Relaxed structures from a DFT study of these cases:
- a 2-atom Cu cluster on Mo(110), with half a layer of O in threefold hollows (2×1)
- a single Cu adatom on Mo(110), with half a layer of O in threefold hollows (2×1)
- a 3-atom Cu cluster on Mo(110), with half a layer of O in threefold hollows (2×1)
- a 4-atom Cu cluster on Mo(110), with half a layer of O in threefold hollows (2×1)
- a 5-atom Cu cluster on Mo(110), with half a layer of O in threefold hollows (2×1)
- a 6-atom Cu cluster on Mo(110), with half a layer of O in threefold hollows (2×1)

They can include metastable forms and reference structures, such as a clean host or a free molecule. Learned potentials proposed many of the starting structures, and made any amorphous part.

A slab (Cu5Mo64O8), relaxed in RPBE with the first 32 atoms held:
77
Lattice="10.8912 0 0 -3.6304 10.2683 0 0 0 26.3" pbc="T T F"
Mo 0.908 1.284 2
Mo 3.63 1.284 2
Mo 6.353 1.284 2
Mo 9.076 1.284 2
Mo 0 3.851 2
Mo 2.723 3.851 2
Mo 5.446 3.851 2
Mo 8.168 3.851 2
Mo -0.908 6.418 2
Mo 1.815 6.418 2
Mo 4.538 6.418 2
Mo 7.261 6.418 2
Mo -1.815 8.985 2
Mo 0.908 8.985 2
Mo 3.63 8.985 2
Mo 6.353 8.985 2
Mo 0 0 4.223
Mo 2.723 0 4.223
Mo 5.446 0 4.223
Mo 8.168 0 4.223
Mo -0.908 2.567 4.223
Mo 1.815 2.567 4.223
Mo 4.538 2.567 4.223
Mo 7.261 2.567 4.223
Mo -1.815 5.134 4.223
Mo 0.908 5.134 4.223
Mo 3.63 5.134 4.223
Mo 6.353 5.134 4.223
Mo -2.723 7.701 4.223
Mo 0 7.701 4.223
Mo 2.723 7.701 4.223
Mo 5.446 7.701 4.223
Mo 1.793 6.439 6.448
Mo 0.884 9.008 6.447
Mo 3.605 1.308 6.458
Mo 6.349 1.277 6.502
Mo 9.064 1.293 6.496
Mo 5.449 3.838 6.503
Mo -0.007 3.873 6.542
Mo 2.695 3.863 6.454
Mo 8.16 3.868 6.499
Mo -0.911 6.429 6.541
Mo 4.533 6.416 6.511
Mo 7.25 6.44 6.491
Mo -1.813 9.008 6.513
Mo 3.624 8.974 6.496
Mo 6.343 8.998 6.493
Mo 0.891 1.296 6.553
Mo 5.327 0.072 8.663
Mo 4.409 2.658 8.682
Mo 6.316 5.044 8.75
Mo 3.517 5.228 8.68
Mo 0.013 7.691 8.742
Mo 2.634 7.796 8.669
Mo 8.071 7.804 8.749
Mo 10.765 0.081 8.798
Mo 1.843 2.543 8.785
Mo 7.236 2.494 8.751
Mo 9.866 2.655 8.77
Mo 0.94 5.119 8.761
Mo 8.939 5.202 8.794
Mo 5.475 7.642 8.805
Mo -0.909 10.249 8.754
Mo 4.526 10.175 8.756
O 4.021 8.546 9.941
O -1.331 8.654 9.949
O 6.729 0.813 9.952
O 1.349 0.918 9.958
O 5.853 3.392 10.005
O 4.92 5.976 9.98
O 0.627 3.551 10.073
O -0.205 6.168 10.078
Cu 8.775 1.464 10.839
Cu 7.041 6.502 10.823
Cu 7.698 3.967 11.009
Cu -0.891 3.454 11.367
Cu -1.659 5.813 11.422

A slab (Cu5Mo64O8), relaxed in PBEsol with the first 32 atoms held:
77
Lattice="10.8912 0 0 -3.6304 10.2683 0 0 0 26.3" pbc="T T F"
Mo 0.908 1.284 2
Mo 3.63 1.284 2
Mo 6.353 1.284 2
Mo 9.076 1.284 2
Mo 0 3.851 2
Mo 2.723 3.851 2
Mo 5.446 3.851 2
Mo 8.168 3.851 2
Mo -0.908 6.418 2
Mo 1.815 6.418 2
Mo 4.538 6.418 2
Mo 7.261 6.418 2
Mo -1.815 8.985 2
Mo 0.908 8.985 2
Mo 3.63 8.985 2
Mo 6.353 8.985 2
Mo 0 0 4.223
Mo 2.723 0 4.223
Mo 5.446 0 4.223
Mo 8.168 0 4.223
Mo -0.908 2.567 4.223
Mo 1.815 2.567 4.223
Mo 4.538 2.567 4.223
Mo 7.261 2.567 4.223
Mo -1.815 5.134 4.223
Mo 0.908 5.134 4.223
Mo 3.63 5.134 4.223
Mo 6.353 5.134 4.223
Mo -2.723 7.701 4.223
Mo 0 7.701 4.223
Mo 2.723 7.701 4.223
Mo 5.446 7.701 4.223
Mo 3.606 1.308 6.405
Mo 6.344 1.275 6.437
Mo 9.063 1.29 6.424
Mo 5.441 3.838 6.431
Mo 2.698 3.865 6.404
Mo 8.161 3.867 6.422
Mo 1.796 6.442 6.393
Mo 4.527 6.418 6.445
Mo 7.251 6.446 6.425
Mo 0.888 9.012 6.398
Mo 3.62 8.976 6.431
Mo 6.346 9 6.429
Mo 0.893 1.297 6.484
Mo -0.001 3.877 6.466
Mo -0.912 6.434 6.472
Mo -1.813 9.011 6.451
Mo 5.341 0.092 8.563
Mo 7.231 2.505 8.608
Mo 9.892 2.648 8.614
Mo 4.42 2.658 8.576
Mo 6.306 5.041 8.599
Mo 0.938 5.122 8.642
Mo 3.523 5.243 8.58
Mo 8.949 5.202 8.645
Mo 0.013 7.693 8.623
Mo 2.643 7.795 8.564
Mo 8.081 7.809 8.645
Mo 4.532 10.182 8.636
Mo -0.907 10.252 8.64
Mo 10.774 0.087 8.676
Mo 1.842 2.548 8.672
Mo 5.475 7.653 8.67
O 6.776 0.833 9.815
O 1.349 0.918 9.799
O 4.965 5.993 9.835
O -1.324 8.65 9.798
O 4.04 8.555 9.782
O 5.872 3.402 9.85
O 0.583 3.54 9.904
O -0.244 6.148 9.913
Cu 8.683 1.583 10.607
Cu 6.932 6.5 10.603
Cu 7.622 4.032 10.764
Cu -1.015 3.587 11.031
Cu -1.785 5.902 11.107

A slab (Cu5Mo64O8), relaxed in RPBE with the first 32 atoms held:
77
Lattice="10.8912 0 0 -3.6304 10.2683 0 0 0 26.3" pbc="T T F"
Mo 0.908 1.284 2
Mo 3.63 1.284 2
Mo 6.353 1.284 2
Mo 9.076 1.284 2
Mo 0 3.851 2
Mo 2.723 3.851 2
Mo 5.446 3.851 2
Mo 8.168 3.851 2
Mo -0.908 6.418 2
Mo 1.815 6.418 2
Mo 4.538 6.418 2
Mo 7.261 6.418 2
Mo -1.815 8.985 2
Mo 0.908 8.985 2
Mo 3.63 8.985 2
Mo 6.353 8.985 2
Mo 0 0 4.223
Mo 2.723 0 4.223
Mo 5.446 0 4.223
Mo 8.168 0 4.223
Mo -0.908 2.567 4.223
Mo 1.815 2.567 4.223
Mo 4.538 2.567 4.223
Mo 7.261 2.567 4.223
Mo -1.815 5.134 4.223
Mo 0.908 5.134 4.223
Mo 3.63 5.134 4.223
Mo 6.353 5.134 4.223
Mo -2.723 7.701 4.223
Mo 0 7.701 4.223
Mo 2.723 7.701 4.223
Mo 5.446 7.701 4.223
Mo 3.615 1.305 6.444
Mo 0.885 8.998 6.449
Mo 0.905 1.298 6.525
Mo 6.352 1.285 6.521
Mo 9.062 1.299 6.499
Mo 5.44 3.843 6.504
Mo -0.004 3.874 6.511
Mo 2.696 3.866 6.45
Mo 8.148 3.868 6.492
Mo 1.79 6.439 6.459
Mo 4.526 6.41 6.497
Mo 7.252 6.429 6.504
Mo -1.815 9.006 6.526
Mo 3.632 8.976 6.51
Mo 6.336 9.006 6.495
Mo -0.922 6.431 6.554
Mo 5.348 0.08 8.679
Mo 4.437 2.662 8.682
Mo 9.866 2.697 8.719
Mo 3.506 5.209 8.663
Mo 2.598 7.808 8.682
Mo -0.887 10.258 8.726
Mo 10.802 0.07 8.773
Mo 1.823 2.545 8.75
Mo 7.283 2.519 8.816
Mo 0.898 5.112 8.757
Mo 6.337 5.06 8.779
Mo 8.952 5.207 8.809
Mo 5.42 7.636 8.756
Mo 0.023 7.679 8.783
Mo 8.052 7.827 8.762
Mo 4.528 10.219 8.803
O 5.82 3.426 9.949
O 0.465 3.498 9.942
O 4.885 5.955 9.941
O 1.418 0.941 9.951
O 6.7 0.869 9.953
O -0.472 6.058 9.965
O 4.031 8.532 10.014
O -1.19 8.711 10.071
Cu 7.165 6.614 10.822
Cu 9.474 1.167 10.884
Cu 5.895 8.952 10.983
Cu -2.693 8.835 11.36
Cu 6.757 10.169 12.846

A slab (Cu5Mo64O8), relaxed in PBEsol with the first 32 atoms held:
77
Lattice="10.8912 0 0 -3.6304 10.2683 0 0 0 26.3" pbc="T T F"
Mo 0.908 1.284 2
Mo 3.63 1.284 2
Mo 6.353 1.284 2
Mo 9.076 1.284 2
Mo 0 3.851 2
Mo 2.723 3.851 2
Mo 5.446 3.851 2
Mo 8.168 3.851 2
Mo -0.908 6.418 2
Mo 1.815 6.418 2
Mo 4.538 6.418 2
Mo 7.261 6.418 2
Mo -1.815 8.985 2
Mo 0.908 8.985 2
Mo 3.63 8.985 2
Mo 6.353 8.985 2
Mo 0 0 4.223
Mo 2.723 0 4.223
Mo 5.446 0 4.223
Mo 8.168 0 4.223
Mo -0.908 2.567 4.223
Mo 1.815 2.567 4.223
Mo 4.538 2.567 4.223
Mo 7.261 2.567 4.223
Mo -1.815 5.134 4.223
Mo 0.908 5.134 4.223
Mo 3.63 5.134 4.223
Mo 6.353 5.134 4.223
Mo -2.723 7.701 4.223
Mo 0 7.701 4.223
Mo 2.723 7.701 4.223
Mo 5.446 7.701 4.223
Mo 3.617 1.307 6.391
Mo 9.064 1.304 6.434
Mo 5.436 3.84 6.437
Mo 0 3.882 6.44
Mo 2.698 3.868 6.399
Mo 8.149 3.868 6.428
Mo 1.793 6.44 6.405
Mo 4.523 6.406 6.432
Mo 7.252 6.426 6.431
Mo 0.885 8.998 6.396
Mo 3.627 8.975 6.439
Mo 6.337 9.008 6.427
Mo 0.9 1.303 6.464
Mo 6.346 1.287 6.455
Mo -0.923 6.434 6.484
Mo -1.815 9.013 6.451
Mo 5.348 0.081 8.572
Mo 1.823 2.546 8.635
Mo 4.449 2.66 8.572
Mo 9.885 2.727 8.593
Mo 6.342 5.049 8.649
Mo 0.901 5.121 8.638
Mo 3.52 5.212 8.558
Mo 5.413 7.628 8.613
Mo 2.606 7.805 8.576
Mo 8.076 7.833 8.608
Mo 4.503 10.197 8.646
Mo -0.892 10.262 8.607
Mo 10.802 0.081 8.663
Mo 7.3 2.508 8.698
Mo 8.959 5.222 8.686
Mo 0.02 7.684 8.666
O 1.416 0.938 9.799
O 6.722 0.86 9.799
O 5.844 3.418 9.788
O 0.479 3.507 9.786
O 4.93 5.955 9.798
O -0.474 6.061 9.805
O 4.05 8.527 9.86
O -1.23 8.696 9.902
Cu 9.338 1.209 10.59
Cu 7.04 6.7 10.572
Cu 5.838 9.009 10.738
Cu -2.786 8.853 11.047
Cu 10.421 0.05 12.388

A slab (Cu6Mo64O8), relaxed in r2SCAN+rVV10 with the first 32 atoms held:
78
Lattice="10.8912 0 0 -3.6304 10.2683 0 0 0 26.3" pbc="T T F"
Mo 0.908 1.284 2
Mo 3.63 1.284 2
Mo 6.353 1.284 2
Mo 9.076 1.284 2
Mo 0 3.851 2
Mo 2.723 3.851 2
Mo 5.446 3.851 2
Mo 8.168 3.851 2
Mo -0.908 6.418 2
Mo 1.815 6.418 2
Mo 4.538 6.418 2
Mo 7.261 6.418 2
Mo -1.815 8.985 2
Mo 0.908 8.985 2
Mo 3.63 8.985 2
Mo 6.353 8.985 2
Mo 0 0 4.223
Mo 2.723 0 4.223
Mo 5.446 0 4.223
Mo 8.168 0 4.223
Mo -0.908 2.567 4.223
Mo 1.815 2.567 4.223
Mo 4.538 2.567 4.223
Mo 7.261 2.567 4.223
Mo -1.815 5.134 4.223
Mo 0.908 5.134 4.223
Mo 3.63 5.134 4.223
Mo 6.353 5.134 4.223
Mo -2.723 7.701 4.223
Mo 0 7.701 4.223
Mo 2.723 7.701 4.223
Mo 5.446 7.701 4.223
Mo 3.621 1.298 6.445
Mo 9.054 1.309 6.43
Mo 2.724 3.868 6.444
Mo 8.15 3.87 6.426
Mo 1.809 6.445 6.442
Mo 7.244 6.442 6.416
Mo 0.903 8.988 6.438
Mo 6.342 9.015 6.43
Mo 0.903 1.276 6.468
Mo 6.348 1.303 6.497
Mo -0.008 3.846 6.458
Mo 5.435 3.868 6.518
Mo -0.921 6.421 6.468
Mo 4.538 6.438 6.5
Mo -1.823 8.985 6.473
Mo 3.641 9.009 6.48
Mo 5.349 0.04 8.616
Mo 10.772 0.113 8.626
Mo 1.776 2.506 8.637
Mo 9.851 2.654 8.624
Mo 0.875 5.05 8.638
Mo 8.96 5.25 8.629
Mo 8.086 7.785 8.62
Mo 7.289 2.53 8.719
Mo 4.394 2.588 8.73
Mo 6.397 5.096 8.698
Mo 3.491 5.189 8.678
Mo 0.043 7.65 8.717
Mo 5.478 7.675 8.68
Mo 2.631 7.775 8.71
Mo -0.87 10.199 8.717
Mo 4.57 10.223 8.717
O -1.416 8.565 9.831
O 1.335 0.851 9.904
O 6.817 0.896 9.927
O 0.412 3.42 9.891
O -0.486 6.003 9.887
O 5.175 6.118 9.949
O 4.105 8.619 9.865
O 6.017 3.546 9.964
Cu 1.449 6.491 10.703
Cu 2.121 4.061 10.838
Cu 5.122 1.116 10.945
Cu 2.88 1.63 10.888
Cu 4.372 3.481 11.163
Cu 3.648 5.873 11.159

A slab (Cu6Mo64O8), relaxed in r2SCAN+rVV10 with the first 32 atoms held:
78
Lattice="10.8912 0 0 -3.6304 10.2683 0 0 0 26.3" pbc="T T F"
Mo 0.908 1.284 2
Mo 3.63 1.284 2
Mo 6.353 1.284 2
Mo 9.076 1.284 2
Mo 0 3.851 2
Mo 2.723 3.851 2
Mo 5.446 3.851 2
Mo 8.168 3.851 2
Mo -0.908 6.418 2
Mo 1.815 6.418 2
Mo 4.538 6.418 2
Mo 7.261 6.418 2
Mo -1.815 8.985 2
Mo 0.908 8.985 2
Mo 3.63 8.985 2
Mo 6.353 8.985 2
Mo 0 0 4.223
Mo 2.723 0 4.223
Mo 5.446 0 4.223
Mo 8.168 0 4.223
Mo -0.908 2.567 4.223
Mo 1.815 2.567 4.223
Mo 4.538 2.567 4.223
Mo 7.261 2.567 4.223
Mo -1.815 5.134 4.223
Mo 0.908 5.134 4.223
Mo 3.63 5.134 4.223
Mo 6.353 5.134 4.223
Mo -2.723 7.701 4.223
Mo 0 7.701 4.223
Mo 2.723 7.701 4.223
Mo 5.446 7.701 4.223
Mo 3.611 1.308 6.415
Mo 9.069 1.309 6.438
Mo 2.708 3.88 6.425
Mo 8.16 3.853 6.432
Mo 1.793 6.443 6.429
Mo 7.249 6.429 6.443
Mo 0.885 9.004 6.425
Mo 6.352 9.001 6.442
Mo 0.909 1.3 6.497
Mo 6.339 1.286 6.464
Mo 5.44 3.848 6.466
Mo 0.013 3.873 6.473
Mo -0.91 6.435 6.493
Mo 4.533 6.408 6.463
Mo -1.827 9.002 6.515
Mo 3.623 8.979 6.452
Mo 5.333 0.105 8.621
Mo 4.458 2.656 8.611
Mo 3.52 5.234 8.616
Mo 8.986 5.175 8.616
Mo 5.41 7.645 8.632
Mo 2.593 7.788 8.618
Mo 4.5 10.184 8.631
Mo 10.748 0.059 8.688
Mo 7.307 2.518 8.711
Mo 1.844 2.553 8.677
Mo 9.9 2.656 8.68
Mo 0.936 5.106 8.71
Mo 6.39 5.07 8.704
Mo 0.022 7.677 8.711
Mo 8.024 7.72 8.72
Mo -0.866 10.245 8.694
O 5.858 3.428 9.822
O 6.773 0.868 9.868
O 1.544 0.995 9.944
O 0.482 3.498 9.854
O -0.448 6.04 9.922
O 4.969 5.981 9.894
O 4.05 8.55 9.886
O -1.255 8.687 9.951
Cu 8.797 1.355 10.661
Cu 5.767 9.187 10.833
Cu -2.152 6.221 10.947
Cu 6.505 6.752 10.887
Cu 0.072 0.668 11.197
Cu -2.88 8.568 11.177

A slab (Cu6Mo64O8), relaxed in r2SCAN+rVV10 with the first 32 atoms held:
78
Lattice="10.8912 0 0 -3.6304 10.2683 0 0 0 26.3" pbc="T T F"
Mo 0.908 1.284 2
Mo 3.63 1.284 2
Mo 6.353 1.284 2
Mo 9.076 1.284 2
Mo 0 3.851 2
Mo 2.723 3.851 2
Mo 5.446 3.851 2
Mo 8.168 3.851 2
Mo -0.908 6.418 2
Mo 1.815 6.418 2
Mo 4.538 6.418 2
Mo 7.261 6.418 2
Mo -1.815 8.985 2
Mo 0.908 8.985 2
Mo 3.63 8.985 2
Mo 6.353 8.985 2
Mo 0 0 4.223
Mo 2.723 0 4.223
Mo 5.446 0 4.223
Mo 8.168 0 4.223
Mo -0.908 2.567 4.223
Mo 1.815 2.567 4.223
Mo 4.538 2.567 4.223
Mo 7.261 2.567 4.223
Mo -1.815 5.134 4.223
Mo 0.908 5.134 4.223
Mo 3.63 5.134 4.223
Mo 6.353 5.134 4.223
Mo -2.723 7.701 4.223
Mo 0 7.701 4.223
Mo 2.723 7.701 4.223
Mo 5.446 7.701 4.223
Mo 3.607 1.302 6.415
Mo 2.7 3.864 6.418
Mo 1.799 6.439 6.411
Mo 7.246 6.439 6.445
Mo 0.892 9.008 6.418
Mo 6.342 8.999 6.449
Mo 0.89 1.3 6.508
Mo 6.339 1.27 6.452
Mo 9.067 1.296 6.455
Mo 5.441 3.842 6.457
Mo -0.007 3.879 6.498
Mo 8.162 3.871 6.45
Mo -0.9 6.443 6.479
Mo 4.531 6.415 6.473
Mo -1.811 9.013 6.466
Mo 3.624 8.973 6.46
Mo 5.335 0.08 8.601
Mo 4.414 2.632 8.608
Mo 3.525 5.224 8.616
Mo 2.642 7.772 8.616
Mo 8.076 7.822 8.646
Mo 10.762 0.086 8.726
Mo 1.837 2.535 8.699
Mo 7.221 2.482 8.653
Mo 9.856 2.656 8.695
Mo 6.334 5.03 8.684
Mo 0.936 5.109 8.676
Mo 8.958 5.253 8.671
Mo 5.495 7.632 8.734
Mo 0.016 7.679 8.669
Mo -0.899 10.241 8.685
Mo 4.541 10.165 8.683
O 1.344 0.92 9.847
O 4.027 8.538 9.833
O -1.336 8.639 9.835
O 6.774 0.817 9.869
O 5.813 3.372 9.862
O 0.566 3.524 9.944
O 4.937 5.972 9.86
O -0.294 6.102 9.946
Cu 7.317 6.37 10.64
Cu 8.691 1.49 10.694
Cu 7.938 3.902 10.706
Cu -0.721 3.232 11.335
Cu -1.435 5.616 11.396
Cu 8.689 4.043 12.938

A slab (Cu6Mo64O8), relaxed in r2SCAN+rVV10 with the first 32 atoms held:
78
Lattice="10.8912 0 0 -3.6304 10.2683 0 0 0 26.3" pbc="T T F"
Mo 0.908 1.284 2
Mo 3.63 1.284 2
Mo 6.353 1.284 2
Mo 9.076 1.284 2
Mo 0 3.851 2
Mo 2.723 3.851 2
Mo 5.446 3.851 2
Mo 8.168 3.851 2
Mo -0.908 6.418 2
Mo 1.815 6.418 2
Mo 4.538 6.418 2
Mo 7.261 6.418 2
Mo -1.815 8.985 2
Mo 0.908 8.985 2
Mo 3.63 8.985 2
Mo 6.353 8.985 2
Mo 0 0 4.223
Mo 2.723 0 4.223
Mo 5.446 0 4.223
Mo 8.168 0 4.223
Mo -0.908 2.567 4.223
Mo 1.815 2.567 4.223
Mo 4.538 2.567 4.223
Mo 7.261 2.567 4.223
Mo -1.815 5.134 4.223
Mo 0.908 5.134 4.223
Mo 3.63 5.134 4.223
Mo 6.353 5.134 4.223
Mo -2.723 7.701 4.223
Mo 0 7.701 4.223
Mo 2.723 7.701 4.223
Mo 5.446 7.701 4.223
Mo 3.621 1.299 6.449
Mo 9.061 1.307 6.418
Mo 8.145 3.871 6.418
Mo 1.81 6.438 6.447
Mo 7.238 6.433 6.42
Mo 0.893 9.008 6.443
Mo 6.338 9.008 6.412
Mo 0.902 1.274 6.46
Mo 6.357 1.312 6.468
Mo -0.014 3.838 6.452
Mo 2.715 3.864 6.452
Mo 5.429 3.868 6.508
Mo -0.913 6.409 6.456
Mo 4.532 6.447 6.499
Mo -1.822 8.984 6.473
Mo 3.639 9.011 6.48
Mo 10.811 0.071 8.617
Mo 9.871 2.648 8.602
Mo 0.871 5.051 8.65
Mo 8.953 5.204 8.61
Mo 8.066 7.795 8.619
Mo 5.357 0.118 8.651
Mo 1.819 2.466 8.682
Mo 7.27 2.545 8.686
Mo 4.41 2.656 8.722
Mo 6.374 5.108 8.702
Mo 3.503 5.222 8.693
Mo -0.02 7.599 8.675
Mo 5.474 7.679 8.678
Mo 2.603 7.822 8.669
Mo -0.856 10.204 8.732
Mo 4.557 10.251 8.669
O 1.305 0.841 9.834
O 6.832 0.941 9.837
O 5.882 3.49 9.848
O 0.419 3.386 9.866
O -0.528 5.942 9.866
O 5.097 6.096 9.946
O -1.403 8.544 9.866
O 4.237 8.673 9.943
Cu 0.9 8.958 10.64
Cu 2.33 4.074 10.694
Cu 1.538 6.487 10.71
Cu 3.78 5.846 11.321
Cu 3.047 8.226 11.371
Cu 2.304 6.659 12.933

A slab (Cu6Mo64O8), relaxed in RPBE with the first 32 atoms held:
78
Lattice="10.8912 0 0 -3.6304 10.2683 0 0 0 26.3" pbc="T T F"
Mo 0.908 1.284 2
Mo 3.63 1.284 2
Mo 6.353 1.284 2
Mo 9.076 1.284 2
Mo 0 3.851 2
Mo 2.723 3.851 2
Mo 5.446 3.851 2
Mo 8.168 3.851 2
Mo -0.908 6.418 2
Mo 1.815 6.418 2
Mo 4.538 6.418 2
Mo 7.261 6.418 2
Mo -1.815 8.985 2
Mo 0.908 8.985 2
Mo 3.63 8.985 2
Mo 6.353 8.985 2
Mo 0 0 4.223
Mo 2.723 0 4.223
Mo 5.446 0 4.223
Mo 8.168 0 4.223
Mo -0.908 2.567 4.223
Mo 1.815 2.567 4.223
Mo 4.538 2.567 4.223
Mo 7.261 2.567 4.223
Mo -1.815 5.134 4.223
Mo 0.908 5.134 4.223
Mo 3.63 5.134 4.223
Mo 6.353 5.134 4.223
Mo -2.723 7.701 4.223
Mo 0 7.701 4.223
Mo 2.723 7.701 4.223
Mo 5.446 7.701 4.223
Mo 0.909 1.294 6.542
Mo 3.607 1.305 6.45
Mo 6.346 1.284 6.508
Mo 9.066 1.304 6.485
Mo 5.444 3.848 6.509
Mo 0.012 3.871 6.509
Mo 2.704 3.877 6.454
Mo 8.156 3.853 6.477
Mo -0.912 6.436 6.532
Mo 1.792 6.443 6.46
Mo 4.537 6.409 6.507
Mo 7.244 6.433 6.492
Mo 0.879 9.002 6.453
Mo 3.629 8.978 6.499
Mo 6.349 9.001 6.507
Mo -1.834 8.997 6.571
Mo 5.324 0.094 8.677
Mo 1.838 2.555 8.749
Mo 4.454 2.666 8.673
Mo 9.906 2.659 8.74
Mo 3.516 5.224 8.676
Mo 8.982 5.199 8.687
Mo 5.409 7.64 8.741
Mo 2.59 7.796 8.68
Mo 4.499 10.192 8.745
Mo 10.746 0.082 8.792
Mo 7.299 2.511 8.802
Mo 0.931 5.107 8.773
Mo 6.375 5.071 8.79
Mo 0.013 7.677 8.781
Mo 8.023 7.715 8.837
Mo -0.877 10.244 8.771
O 5.854 3.42 9.935
O 6.718 0.851 9.961
O 0.492 3.504 9.956
O -0.412 6.042 10.026
O 4.93 5.959 10.01
O 4.024 8.542 9.999
O 1.599 1.021 10.073
O -1.237 8.685 10.063
Cu 8.927 1.401 10.823
Cu 5.81 9.178 11.012
Cu 8.731 6.042 11.147
Cu 6.474 6.689 11.092
Cu -2.809 8.437 11.447
Cu 0.21 0.589 11.451

A slab (Cu6Mo64O8), relaxed in PBEsol with the first 32 atoms held:
78
Lattice="10.8912 0 0 -3.6304 10.2683 0 0 0 26.3" pbc="T T F"
Mo 0.908 1.284 2
Mo 3.63 1.284 2
Mo 6.353 1.284 2
Mo 9.076 1.284 2
Mo 0 3.851 2
Mo 2.723 3.851 2
Mo 5.446 3.851 2
Mo 8.168 3.851 2
Mo -0.908 6.418 2
Mo 1.815 6.418 2
Mo 4.538 6.418 2
Mo 7.261 6.418 2
Mo -1.815 8.985 2
Mo 0.908 8.985 2
Mo 3.63 8.985 2
Mo 6.353 8.985 2
Mo 0 0 4.223
Mo 2.723 0 4.223
Mo 5.446 0 4.223
Mo 8.168 0 4.223
Mo -0.908 2.567 4.223
Mo 1.815 2.567 4.223
Mo 4.538 2.567 4.223
Mo 7.261 2.567 4.223
Mo -1.815 5.134 4.223
Mo 0.908 5.134 4.223
Mo 3.63 5.134 4.223
Mo 6.353 5.134 4.223
Mo -2.723 7.701 4.223
Mo 0 7.701 4.223
Mo 2.723 7.701 4.223
Mo 5.446 7.701 4.223
Mo 3.61 1.309 6.394
Mo 6.34 1.286 6.444
Mo 9.069 1.308 6.421
Mo 5.44 3.849 6.443
Mo 0.012 3.875 6.449
Mo 2.706 3.881 6.404
Mo 8.158 3.851 6.412
Mo 1.79 6.443 6.407
Mo 4.53 6.406 6.438
Mo 7.246 6.428 6.423
Mo 0.882 9.005 6.403
Mo 3.622 8.977 6.428
Mo 6.349 9 6.426
Mo 0.907 1.3 6.471
Mo -0.912 6.437 6.467
Mo -1.831 9.002 6.492
Mo 5.337 0.111 8.578
Mo 10.761 0.07 8.647
Mo 1.835 2.56 8.627
Mo 4.462 2.663 8.566
Mo 9.913 2.669 8.635
Mo 3.524 5.241 8.573
Mo 8.992 5.18 8.573
Mo 5.398 7.643 8.594
Mo 2.595 7.794 8.574
Mo 4.49 10.182 8.592
Mo -0.872 10.256 8.648
Mo 7.299 2.52 8.67
Mo 0.926 5.116 8.663
Mo 6.378 5.072 8.664
Mo 0.01 7.684 8.663
Mo 8.031 7.725 8.674
O 6.772 0.866 9.82
O 5.866 3.426 9.777
O 0.497 3.506 9.806
O 4.044 8.544 9.843
O 1.561 1.006 9.902
O -0.435 6.048 9.876
O 4.966 5.974 9.854
O -1.245 8.698 9.901
Cu 8.828 1.365 10.586
Cu 6.508 6.764 10.817
Cu 5.778 9.194 10.762
Cu -2.153 6.227 10.883
Cu 0.092 0.655 11.146
Cu -2.872 8.567 11.121

A slab (Cu6Mo64O8), relaxed in RPBE with the first 32 atoms held:
78
Lattice="10.8912 0 0 -3.6304 10.2683 0 0 0 26.3" pbc="T T F"
Mo 0.908 1.284 2
Mo 3.63 1.284 2
Mo 6.353 1.284 2
Mo 9.076 1.284 2
Mo 0 3.851 2
Mo 2.723 3.851 2
Mo 5.446 3.851 2
Mo 8.168 3.851 2
Mo -0.908 6.418 2
Mo 1.815 6.418 2
Mo 4.538 6.418 2
Mo 7.261 6.418 2
Mo -1.815 8.985 2
Mo 0.908 8.985 2
Mo 3.63 8.985 2
Mo 6.353 8.985 2
Mo 0 0 4.223
Mo 2.723 0 4.223
Mo 5.446 0 4.223
Mo 8.168 0 4.223
Mo -0.908 2.567 4.223
Mo 1.815 2.567 4.223
Mo 4.538 2.567 4.223
Mo 7.261 2.567 4.223
Mo -1.815 5.134 4.223
Mo 0.908 5.134 4.223
Mo 3.63 5.134 4.223
Mo 6.353 5.134 4.223
Mo -2.723 7.701 4.223
Mo 0 7.701 4.223
Mo 2.723 7.701 4.223
Mo 5.446 7.701 4.223
Mo 3.603 1.301 6.443
Mo 2.695 3.865 6.448
Mo 1.795 6.438 6.441
Mo 0.887 9.005 6.444
Mo 6.344 1.274 6.496
Mo 9.064 1.3 6.511
Mo 5.449 3.841 6.504
Mo -0.011 3.875 6.546
Mo 8.16 3.868 6.508
Mo -0.902 6.437 6.522
Mo 4.536 6.413 6.515
Mo 7.245 6.435 6.497
Mo -1.816 9.009 6.505
Mo 3.627 8.975 6.502
Mo 6.337 9 6.495
Mo 0.887 1.298 6.551
Mo 5.324 0.079 8.659
Mo 4.404 2.637 8.664
Mo 3.518 5.226 8.674
Mo 0.007 7.684 8.734
Mo 2.636 7.783 8.678
Mo 8.067 7.823 8.721
Mo -0.914 10.242 8.748
Mo 10.758 0.083 8.81
Mo 1.83 2.537 8.765
Mo 7.225 2.482 8.778
Mo 9.857 2.671 8.803
Mo 6.336 5.039 8.791
Mo 0.931 5.117 8.751
Mo 8.963 5.25 8.772
Mo 5.478 7.635 8.817
Mo 4.52 10.175 8.774
O -1.327 8.639 9.941
O 6.712 0.805 9.961
O 1.359 0.921 9.959
O 5.77 3.367 9.96
O 4.904 5.969 9.963
O 4.012 8.535 9.952
O 0.62 3.541 10.067
O -0.265 6.127 10.063
Cu 7.376 6.374 10.815
Cu 8.943 1.374 10.852
Cu 8.103 3.852 10.897
Cu -0.539 3.213 11.621
Cu -1.322 5.657 11.644
Cu 8.83 4.059 13.254
